Relaxed structures: antimonene on PtTeSe

In the stack, the two sheets are strained by up to about 3% to share a cell.

The stack (Pt13Sb24Se13Te13), relaxed in r2SCAN+rVV10:
63
Lattice="13.962 0 0 6.981 12.0914 0 0 0 21.7867" pbc="T T F"
Te 2.144 0.622 7.029
Te 12.349 1.535 7.023
Te 8.589 2.475 7.014
Te 4.84 3.418 7.016
Te 15.041 4.334 7.017
Te 11.275 5.256 7.015
Te 7.531 6.201 7.019
Te 17.735 7.137 7.017
Te 13.956 8.065 7.016
Te 10.198 8.993 7.026
Te 6.449 9.922 7.031
Te 16.642 10.854 7.019
Te 12.875 11.794 7.017
Pt 10.202 0.928 8.421
Pt 6.443 1.864 8.421
Pt 2.69 2.79 8.418
Pt 12.89 3.711 8.412
Pt 9.129 4.644 8.419
Pt 5.379 5.585 8.416
Pt 15.578 6.513 8.402
Pt 11.809 7.435 8.411
Pt 8.055 8.372 8.428
Pt 18.259 9.307 8.419
Pt 14.49 10.239 8.411
Pt 10.734 11.163 8.424
Pt 6.982 12.09 8.432
Se 8.041 0.317 9.712
Se 4.301 1.246 9.718
Se 14.514 2.17 9.713
Se 10.743 3.089 9.712
Se 6.986 4.031 9.721
Se 3.24 4.975 9.697
Se 13.435 5.878 9.682
Se 9.665 6.8 9.711
Se 5.906 7.759 9.716
Se 16.096 8.697 9.688
Se 12.336 9.601 9.699
Se 8.592 10.538 9.727
Se 18.787 11.478 9.722
Sb 2.638 0.175 13.127
Sb 9.623 0.172 13.137
Sb 6.132 2.185 13.133
Sb 13.089 2.188 13.139
Sb 9.607 4.207 13.138
Sb 6.129 6.198 13.137
Sb 9.62 8.242 13.138
Sb 6.13 10.238 13.126
Sb 2.626 4.186 13.159
Sb 13.097 6.227 13.181
Sb 16.612 8.215 13.172
Sb 13.127 10.262 13.158
Sb 0.308 0.168 14.774
Sb 7.307 0.188 14.8
Sb 3.809 2.171 14.792
Sb 10.77 2.194 14.793
Sb 7.288 4.193 14.797
Sb 14.259 4.189 14.803
Sb 3.812 6.191 14.805
Sb 10.755 6.223 14.802
Sb 7.287 8.225 14.781
Sb 14.279 8.243 14.812
Sb 10.783 10.258 14.787
Sb 17.777 10.254 14.791
